Relaxed structures: Fddd BaAu2P4(001) on Fm-3m ZrO2(110)

2 cells of BaAu2P4(001) on 3 of ZrO2(110), with [100] along [1-1-2]; the film is strained by −1.1% and −4.5% in the plane and +4.2% along its normal. The learned potential PET-MAD placed the film on the substrate, for up to three pairs of terminations. DFT then relaxed up to 6 Å on each side of the interface, with the rest of the substrate held and the rest of the film rigid, and the same atoms of each slab alone.

The interface (20 Au, 10 Ba, 66 O, 40 P and 33 Zr atoms), relaxed in r2SCAN+rVV10:
169
Lattice="3.5926 5.0807 0 -7.1852 5.0807 0 0 0 60.48" pbc="T T F"
O -5.389 3.863 6.548
O -1.797 3.863 6.548
O 1.796 3.863 6.548
O -5.389 6.308 6.549
O -1.796 6.308 6.549
O 1.797 6.308 6.549
Zr -3.592 5.079 6.812
Zr 0.001 5.079 6.812
Zr -3.592 10.16 6.812
Zr -1.795 2.539 8.203
Zr -5.387 7.62 8.203
Zr -1.795 7.62 8.203
O 0.001 1.272 8.385
O -3.591 3.796 8.384
O 0.002 3.796 8.384
O -3.592 6.353 8.385
O 0.001 6.353 8.385
O -3.591 8.877 8.384
O -1.796 1.271 10.179
O -5.389 3.819 10.179
O -1.796 3.819 10.179
O 1.797 3.819 10.179
O -5.388 6.352 10.179
O -1.796 6.352 10.179
Zr 0 0 10.252
Zr -3.593 5.081 10.252
Zr 0 5.081 10.252
O 0 1.27 11.967
Zr -1.796 2.54 11.967
Zr 1.796 2.54 11.967
O -3.593 3.81 11.967
O 0 3.81 11.967
O -3.593 6.351 11.967
O 0 6.351 11.967
Zr -1.796 7.621 11.967
O -3.593 8.891 11.967
Zr 0 0 13.764
O -1.796 1.27 13.764
O -5.389 3.811 13.764
O -1.796 3.811 13.764
O 1.796 3.81 13.764
Zr -3.593 5.081 13.764
Zr 0 5.081 13.764
O -5.389 6.351 13.764
O -1.796 6.351 13.764
O 0 1.27 15.56
Zr -1.796 2.54 15.56
Zr 1.796 2.54 15.56
O -3.593 3.81 15.56
O 0 3.81 15.56
O -3.593 6.351 15.56
O 0 6.351 15.56
Zr -1.796 7.621 15.56
O -3.593 8.891 15.56
Zr 0 0 17.357
O -1.796 1.27 17.357
O -5.389 3.811 17.357
O -1.796 3.811 17.357
O 1.796 3.81 17.357
Zr -3.593 5.081 17.357
Zr 0 5.081 17.357
O -5.389 6.351 17.357
O -1.796 6.351 17.357
O 0 1.27 19.153
Zr -1.796 2.54 19.153
Zr 1.796 2.54 19.153
O -3.593 3.81 19.153
O 0 3.81 19.153
O -3.593 6.351 19.153
O 0 6.351 19.153
Zr -1.796 7.621 19.153
O -3.593 8.891 19.153
Zr -7.183 5.08 20.941
Zr -3.638 5.061 20.898
Zr 0.061 5.06 20.917
O -5.425 6.202 20.926
O 1.81 6.185 20.871
O -1.809 8.765 20.899
O -1.855 3.682 20.983
O 1.872 3.66 21.027
O -1.772 6.227 20.972
O -3.615 6.513 22.631
O 0.001 3.945 22.727
O 0.064 6.482 22.702
Zr -1.78 7.557 22.67
O -0.074 1.438 22.762
O -3.748 3.954 22.775
Zr 1.758 2.574 22.925
Zr -1.809 2.663 22.899
O -3.36 9.042 22.948
Zr -3.507 5.239 24.34
Zr -0.017 5.18 24.412
O -5.388 6.167 24.419
O -1.817 6.413 24.424
Zr -0.157 0.169 24.509
O -1.81 3.924 24.473
O 1.763 3.86 24.531
O -1.826 1.297 24.605
O -4.881 3.725 25.175
P -5 3.825 26.74
P -0.432 5.088 27.167
P -6.564 5.213 27.324
Au -3.221 5.245 27.32
Au 1.889 4.948 27.358
P -1.521 6.907 27.822
Ba -2.332 2.512 29.269
Ba -4.392 7.644 29.367
P 0.033 0.182 31.107
P -4.995 4.827 31.083
P 0.388 4.84 31.091
P -1.768 5.273 31.105
Au -1.572 7.591 31.183
Au 0.196 2.509 31.251
Au -2.492 2.49 33.052
Au -4.288 7.571 33.052
P -2.309 4.813 33.196
P 3.08 4.813 33.196
P -4.457 5.249 33.194
P 0.932 5.249 33.194
Ba 0.204 2.489 34.996
Ba -1.592 7.569 34.996
P -2.802 4.092 36.791
P 2.587 4.092 36.791
P -3.963 5.962 36.787
P 1.426 5.962 36.787
Au -6.08 5.032 36.942
Au -0.691 5.032 36.942
Au 0.205 2.492 38.732
Au -1.591 7.573 38.732
P -1.909 1.552 38.881
P -3.065 3.423 38.883
P 2.324 3.423 38.883
P -3.706 6.633 38.881
Ba -6.082 5.026 40.677
Ba -0.693 5.026 40.677
P -1.41 2.269 42.481
P -3.559 2.706 42.481
P 1.83 2.706 42.481
P -3.206 7.35 42.481
Au -3.389 5.027 42.62
Au 2 5.027 42.62
Au -6.085 5.03 44.437
Au -0.696 5.03 44.437
P 1.284 2.272 44.581
P -0.865 2.709 44.579
P -0.512 7.353 44.581
P -2.661 7.79 44.579
Ba -3.389 5.029 46.381
Ba 2 5.029 46.381
P 0.791 1.552 48.176
P -0.37 3.422 48.171
P -1.006 6.632 48.176
P -2.167 8.502 48.171
Au -2.487 2.491 48.327
Au -4.283 7.572 48.327
Au -3.385 5.032 50.166
Au 2.003 5.032 50.166
P 0.544 0.89 50.266
P -5.517 4.086 50.261
P -0.128 4.086 50.261
P -1.252 5.97 50.266
Ba -2.482 2.487 52.106
Ba -4.279 7.568 52.106
P 0.122 0.187 53.772
P -5.061 4.789 53.76
P 0.327 4.789 53.76
P -1.674 5.268 53.772
Au 0.215 2.488 53.977
Au -1.581 7.568 53.977

The strained slab of Fddd BaAu2P4(001) alone (20 Au, 10 Ba and 40 P atoms), relaxed in r2SCAN+rVV10:
70
Lattice="3.5926 5.0807 0 -7.1852 5.0807 0 0 0 40.32" pbc="T T F"
P -4.87 4.054 6.671
Au -2.673 4.75 6.782
Au 2.033 5.195 6.938
P -0.352 5.412 6.948
P -6.42 5.41 7.254
P -1.566 7.125 7.396
Ba -4.372 7.496 8.874
Ba -2.435 2.458 9.128
P 0.032 0.138 10.784
P -5 4.79 10.785
P 0.389 4.789 10.787
P -1.769 5.227 10.788
Au 0.242 2.464 10.927
Au -1.623 7.551 10.872
Au -2.487 2.469 12.748
Au -4.283 7.55 12.748
P -2.304 4.792 12.891
P 3.085 4.792 12.891
P -4.452 5.229 12.89
P 0.937 5.229 12.89
Ba 0.209 2.468 14.691
Ba -1.587 7.549 14.691
P -2.797 4.071 16.486
P 2.592 4.071 16.486
P -3.958 5.941 16.482
P 1.431 5.941 16.482
Au -6.075 5.011 16.637
Au -0.686 5.011 16.637
Au 0.21 2.471 18.428
Au -1.586 7.552 18.428
P -1.904 1.531 18.576
P -3.06 3.403 18.579
P 2.329 3.403 18.579
P -3.701 6.612 18.576
Ba -6.077 5.006 20.372
Ba -0.688 5.006 20.372
P -1.405 2.248 22.177
P -3.554 2.685 22.177
P 1.835 2.685 22.177
P -3.201 7.329 22.177
Au -3.384 5.007 22.315
Au 2.005 5.007 22.315
Au -6.08 5.01 24.132
Au -0.691 5.01 24.132
P 1.289 2.252 24.276
P -0.86 2.688 24.274
P -0.508 7.332 24.276
P -2.656 7.769 24.274
Ba -3.384 5.008 26.076
Ba 2.005 5.008 26.076
P 0.796 1.531 27.871
P -0.366 3.401 27.867
P -1.001 6.612 27.871
P -2.162 8.482 27.867
Au -2.482 2.471 28.022
Au -4.278 7.551 28.022
Au -3.381 5.011 29.861
Au 2.008 5.011 29.861
P 0.549 0.869 29.961
P -5.512 4.066 29.956
P -0.123 4.066 29.956
P -1.247 5.95 29.961
Ba -2.477 2.466 31.801
Ba -4.274 7.547 31.801
P -5.057 4.768 33.455
P 0.332 4.768 33.455
P -7.058 5.247 33.468
P -1.669 5.247 33.468
Au 0.22 2.467 33.673
Au -1.576 7.548 33.673
